Relaxed surfaces of FeSi (Pm-3m)

Miller indices refer to the conventional cell with roughly a = 2.7 Å. A slab's termination, or an adsorbate's site, needn't be the most stable one. Unless it was free, the lattice is the bulk crystal's, which may come from another functional.

A (110) slab (8 Fe and 8 Si atoms), relaxed in PBEsol:
16
Lattice="2.7313 0 0 0 3.8626 0 0 0 27.6591" pbc="T T F"
Si 1.366 0 6.99
Fe 0 1.931 7.144
Si 1.366 1.931 8.986
Fe 0 0 9.059
Si 1.366 0 10.929
Fe 0 1.931 10.963
Fe 0 0 12.874
Si 1.366 1.931 12.863
Si 1.366 0 14.796
Fe 0 1.931 14.785
Fe 0 0 16.696
Si 1.366 1.931 16.73
Fe 0 1.931 18.6
Si 1.366 0 18.673
Fe 0 0 20.515
Si 1.366 1.931 20.669

A (211) slab (28 Fe and 28 Si atoms), relaxed in PBEsol:
56
Lattice="4.7307 0 0 0 7.7252 0 0 0 29.7505" pbc="T T F"
Si 0.714 0 7.123
Fe 3.106 0 7.256
Si 3.932 1.957 8.122
Si 3.932 5.768 8.122
Fe 1.557 1.882 8.275
Fe 1.557 5.843 8.275
Si 2.367 3.863 9.133
Fe 4.712 3.863 9.295
Si 2.335 0 9.355
Fe 4.692 0 9.41
Si 0.768 1.94 10.407
Si 0.768 5.785 10.407
Fe 3.136 1.95 10.461
Fe 3.136 5.775 10.461
Si 3.915 0 11.549
Si 3.934 3.863 11.491
Fe 1.561 0 11.579
Fe 1.561 3.863 11.561
Si 2.354 1.94 12.643
Si 2.354 5.786 12.643
Fe 4.719 1.934 12.669
Fe 4.719 5.791 12.669
Si 0.78 0 13.765
Fe 3.146 0 13.775
Si 0.783 3.863 13.755
Fe 3.151 3.863 13.77
Fe 1.577 1.935 14.875
Si 3.942 1.933 14.875
Fe 1.577 5.79 14.875
Si 3.942 5.792 14.875
Fe 0.008 0 15.976
Si 2.374 0 15.985
Fe 0.002 3.863 15.981
Si 2.37 3.863 15.995
Si 0.8 1.94 17.107
Fe 3.166 1.934 17.082
Si 0.8 5.786 17.107
Fe 3.166 5.791 17.082
Fe 1.593 0 18.172
Si 3.97 0 18.202
Fe 1.593 3.863 18.19
Si 3.95 3.863 18.259
Fe 0.018 1.95 19.289
Si 2.386 1.94 19.343
Fe 0.018 5.775 19.289
Si 2.386 5.785 19.343
Fe 3.192 0 20.341
Si 0.819 0 20.395
Fe 3.172 3.863 20.455
Si 0.787 3.863 20.617
Fe 1.597 1.882 21.476
Fe 1.597 5.843 21.476
Si 3.953 1.957 21.628
Si 3.953 5.768 21.628
Fe 0.048 0 22.494
Si 2.44 0 22.628

A (221) slab (30 Fe and 30 Si atoms), relaxed in PBEsol:
60
Lattice="6.1073 0 0 -2.4429 7.3288 0 0 0 27.7964" pbc="T T F"
Fe 0.181 0.05 7.277
Si 0.621 2.286 7.539
Si -0.572 5.868 7.536
Fe 2.469 0.83 8.088
Fe 1.257 4.484 8.077
Si 1.878 6.751 8.317
Si 3.109 3.057 8.376
Fe 4.875 1.648 8.937
Fe 3.653 5.27 8.924
Si -0.626 3.864 9.224
Si 0.639 0.216 9.402
Fe 1.224 2.455 9.86
Fe 0.017 6.1 9.851
Si 3.06 1.021 10.264
Si 1.834 4.68 10.268
Fe 3.667 3.261 10.753
Fe 2.45 6.919 10.757
Si -0.612 1.843 11.147
Si -1.826 5.487 11.14
Fe 0.005 4.075 11.646
Fe 1.231 0.408 11.652
Si 1.84 2.653 12.083
Si 0.616 6.308 12.083
Fe 3.668 1.221 12.549
Fe 2.449 4.889 12.556
Si 4.279 3.463 12.983
Si 3.056 7.125 12.989
Fe 0.001 2.034 13.444
Fe -1.222 5.703 13.446
Si 1.832 0.611 13.898
Si 0.611 4.275 13.898
Fe 2.443 2.848 14.35
Fe 1.221 6.517 14.353
Si 4.272 1.425 14.808
Si 3.049 5.088 14.813
Fe 6.104 0 15.247
Fe 4.88 3.661 15.24
Si 0.606 2.242 15.713
Si -0.618 5.898 15.714
Fe 2.434 0.814 16.145
Fe 1.216 4.475 16.151
Si 1.834 6.707 16.649
Si 3.047 3.063 16.656
Fe 4.879 1.631 17.039
Fe 3.662 5.289 17.043
Si 0.605 0.201 17.532
Si -0.612 3.87 17.529
Fe 1.204 2.45 17.945
Fe -0.002 6.095 17.937
Si 3.026 1.006 18.395
Si 1.847 4.686 18.573
Fe 3.676 3.28 18.873
Fe 2.454 6.903 18.859
Si 4.22 5.493 19.421
Si 5.451 1.8 19.479
Fe 1.195 0.391 19.709
Fe -0.035 4.067 19.72
Si 1.794 2.683 20.26
Si 0.6 6.265 20.257
Fe 3.483 1.172 20.519
